Relaxed surfaces of Au3Ag3In (P63/m)

Miller indices refer to the conventional cell with roughly a = 7.8 Å, c = 4.8 Å. A slab's termination, or an adsorbate's site, needn't be the most stable one. Unless it was free, the lattice is the bulk crystal's, which may come from another functional.

A (0001) slab (18 Ag, 18 Au and 6 In atoms), relaxed in r2SCAN:
42
Lattice="7.7538 0 0 -3.8769 6.715 0 0 0 26.4173" pbc="T T F"
In 0 4.477 6.972
Au 4.434 0.629 7.181
Ag -0.57 1.578 7.186
Au 2.204 2.561 7.181
Au 4.992 3.526 7.181
Ag 2.795 5.432 7.186
Ag -2.225 6.419 7.186
Ag 6.117 0.294 9.577
Ag 1.073 1.271 9.577
In 3.877 2.238 9.586
Au -1.096 3.188 9.609
Au 1.663 4.172 9.609
Ag 4.441 5.151 9.577
Au -0.568 6.07 9.609
Au 4.457 0.619 12.002
Ag -0.569 1.558 11.994
Au 2.185 2.545 12.002
Au 4.989 3.55 12.002
In 0 4.477 12.017
Ag 2.812 5.444 11.994
Ag -2.244 6.429 11.994
Ag 6.121 0.286 14.423
Ag 1.065 1.271 14.423
In 3.877 2.238 14.4
Au -1.112 3.165 14.416
Au 1.692 4.17 14.416
Ag 4.446 5.157 14.423
Au -0.58 6.096 14.416
Au 4.445 0.645 16.809
Ag -0.564 1.564 16.84
Au 2.213 2.543 16.809
Au 4.973 3.526 16.809
In 0 4.477 16.831
Ag 2.804 5.444 16.84
Ag -2.24 6.421 16.84
Ag 6.102 0.296 19.231
Ag 1.082 1.283 19.231
Au -1.115 3.189 19.236
Au 1.672 4.154 19.236
Ag 4.447 5.137 19.231
Au -0.557 6.086 19.236
In 3.877 2.238 19.445

A (12-30) slab (30 Ag, 30 Au and 10 In atoms), relaxed in r2SCAN:
70
Lattice="4.8069 0 0 0 20.5146 0 0 0 25.4694" pbc="T T F"
Ag 1.202 5.871 7.242
In 1.202 11.766 7.239
In 3.605 16.143 7.246
Ag 1.202 0.037 7.333
Ag 1.202 8.797 7.334
Au 1.202 2.96 7.396
Au 1.202 14.685 7.408
Au 1.202 17.629 7.36
Au 3.605 4.444 7.672
Ag 3.605 7.301 7.93
Ag 3.605 1.547 8.025
Au 3.605 10.263 7.972
Au 3.605 13.239 7.976
Ag 3.605 19.081 7.996
Ag 1.202 1.45 9.791
In 1.202 4.444 9.802
Au 1.202 7.321 9.775
Au 1.202 10.291 9.807
Ag 1.202 13.226 9.846
Ag 1.202 19.077 9.752
Au 1.202 16.144 9.916
Ag 3.605 0.008 10.528
Ag 3.605 11.788 10.535
Au 3.605 17.618 10.516
Au 3.605 2.971 10.612
Au 3.605 5.889 10.634
In 3.605 8.787 10.586
Ag 3.605 14.713 10.579
Au 1.202 2.935 12.317
Ag 1.202 11.724 12.267
Ag 1.202 14.614 12.33
In 1.202 17.611 12.34
Au 1.202 20.491 12.268
Ag 1.202 5.879 12.403
Au 1.202 8.756 12.398
In 3.605 1.438 13.129
Ag 3.605 4.436 13.139
Au 3.605 10.293 13.072
Ag 3.605 13.171 13.067
Ag 3.605 7.325 13.202
Au 3.605 16.114 13.153
Au 3.605 19.073 13.202
Au 1.202 13.16 14.835
Ag 1.202 4.336 14.89
Ag 1.202 7.261 14.934
In 1.202 10.262 14.884
Au 1.202 16.079 14.857
Ag 1.202 19.041 14.942
Au 1.202 1.431 14.953
Au 3.605 2.905 15.554
Ag 3.605 5.823 15.623
Au 3.605 8.758 15.662
Au 3.605 11.728 15.694
In 3.605 14.605 15.667
Ag 3.605 17.599 15.679
Ag 3.605 20.487 15.718
Ag 1.202 17.502 17.444
Au 1.202 5.81 17.493
Au 1.202 8.786 17.497
Ag 1.202 11.748 17.539
Ag 1.202 20.483 17.473
Au 1.202 14.605 17.797
Au 3.605 1.42 18.109
Au 3.605 4.364 18.061
Ag 3.605 10.252 18.135
Au 3.605 16.089 18.073
Ag 3.605 19.013 18.136
In 1.202 2.906 18.223
In 3.605 7.283 18.23
Ag 3.605 13.179 18.227

A (10-10) slab (12 Ag, 12 Au and 4 In atoms), relaxed in r2SCAN with the first 10 atoms held:
28
Lattice="4.8069 0 0 0 7.7538 0 0 0 27.2108" pbc="T T F"
Au 1.202 4.444 11.358
Ag 3.605 1.07 12.012
Ag 1.202 7.186 12.302
In 3.605 3.877 12.977
Au 1.202 2.191 13.296
Au 3.605 6.635 13.915
Au 1.202 4.996 14.277
Au 3.605 1.686 14.896
In 1.202 0 15.215
Ag 3.605 4.444 15.89
Au 3.605 2.86 7.47
In 1.202 4.335 7.561
Au 1.202 1.48 7.809
Au 3.605 5.598 8.263
Ag 3.605 0.541 9.063
Ag 1.202 6.709 9.355
Au 3.605 3.307 10.254
Ag 1.202 1.67 10.527
Ag 3.605 6.14 11.015
Ag 1.202 2.801 16.191
Au 3.605 7.213 16.798
Ag 1.202 5.545 17.109
Ag 3.605 2.206 17.834
Au 1.202 0.674 18.175
Ag 3.605 4.898 18.745
Ag 1.202 3.363 19.005
In 3.605 7.604 19.734
Au 1.202 6.063 19.851

A (11-20) slab (18 Ag, 18 Au and 6 In atoms), relaxed in r2SCAN:
42
Lattice="4.8069 0 0 0 13.4299 0 0 0 26.5365" pbc="T T F"
Au 1.202 2.438 7.475
Ag 1.202 13.083 7.882
Ag 3.605 1.264 8.317
Au 1.202 10.299 8.436
In 3.605 8.864 8.739
Ag 3.605 11.81 8.789
Au 1.202 7.46 9.006
In 1.202 4.621 9.165
Au 3.605 6.131 9.825
Ag 1.202 1.577 10.062
Au 3.605 3.301 10.4
Ag 1.202 12.15 10.549
Ag 3.605 0.298 11.005
Au 1.202 9.297 11.253
Au 3.605 10.856 11.567
Ag 1.202 6.445 11.682
Au 1.202 3.598 12.074
Ag 3.605 8.038 12.145
Ag 3.605 5.197 12.608
Au 1.202 0.627 12.727
In 3.605 2.256 13.188
In 1.202 11.174 13.349
Au 3.605 12.803 13.81
Ag 1.202 8.233 13.928
Ag 1.202 5.392 14.392
Au 3.605 9.831 14.462
Ag 3.605 6.985 14.855
Au 1.202 2.574 14.97
Au 3.605 4.133 15.283
Ag 1.202 13.131 15.532
Ag 3.605 1.28 15.987
Au 1.202 10.129 16.137
Ag 3.605 11.853 16.475
Au 1.202 7.299 16.711
In 3.605 8.809 17.371
Au 3.605 5.97 17.531
Ag 1.202 1.62 17.748
In 1.202 4.566 17.798
Au 3.605 3.131 18.1
Ag 1.202 12.166 18.219
Ag 3.605 0.347 18.654
Au 3.605 10.992 19.061

A (10-10) slab (24 Ag, 24 Au and 8 In atoms), relaxed in r2SCAN:
56
Lattice="4.8069 0 0 0 15.5076 0 0 0 28.1922" pbc="T T F"
Au 3.605 2.942 7.509
In 1.202 4.395 7.537
Au 1.202 1.548 7.824
Au 3.605 5.689 8.217
Au 3.605 13.311 8.295
In 1.202 11.803 8.477
Ag 3.605 0.565 9.046
Ag 3.605 8.317 9.141
Ag 1.202 14.572 9.343
Ag 1.202 6.694 9.369
Au 3.605 10.984 10.005
Au 3.605 3.293 10.302
Ag 1.202 9.438 10.329
Ag 1.202 1.696 10.556
Ag 3.605 6.13 10.994
Ag 3.605 13.866 11.02
Au 1.202 4.489 11.276
Au 1.202 12.191 11.401
Ag 3.605 1.024 12.012
Ag 3.605 8.867 11.965
Ag 1.202 7.221 12.23
Ag 1.202 14.91 12.269
In 3.605 3.91 13.017
In 3.605 11.656 12.96
Au 1.202 2.209 13.324
Au 1.202 9.934 13.299
Au 3.605 6.671 13.836
Au 3.605 14.369 13.921
Au 1.202 5.016 14.272
Au 1.202 12.713 14.357
Au 3.605 1.668 14.868
Au 3.605 9.45 14.893
In 1.202 7.728 15.232
In 1.202 15.475 15.175
Ag 3.605 4.475 15.923
Ag 3.605 12.164 15.962
Ag 1.202 2.853 16.18
Ag 1.202 10.517 16.228
Au 3.605 7.194 16.791
Au 3.605 14.896 16.916
Ag 1.202 5.518 17.172
Ag 1.202 13.255 17.198
Ag 3.605 2.181 17.636
Au 1.202 0.584 17.891
Ag 3.605 9.946 17.863
Au 1.202 8.4 18.187
Ag 3.605 4.813 18.849
Ag 3.605 12.69 18.823
Ag 1.202 3.312 19.146
Ag 1.202 11.067 19.051
In 3.605 7.581 19.715
Au 1.202 6.074 19.897
Au 1.202 13.696 19.975
Au 3.605 2.329 20.368
Au 1.202 0.935 20.683
In 3.605 14.99 20.655
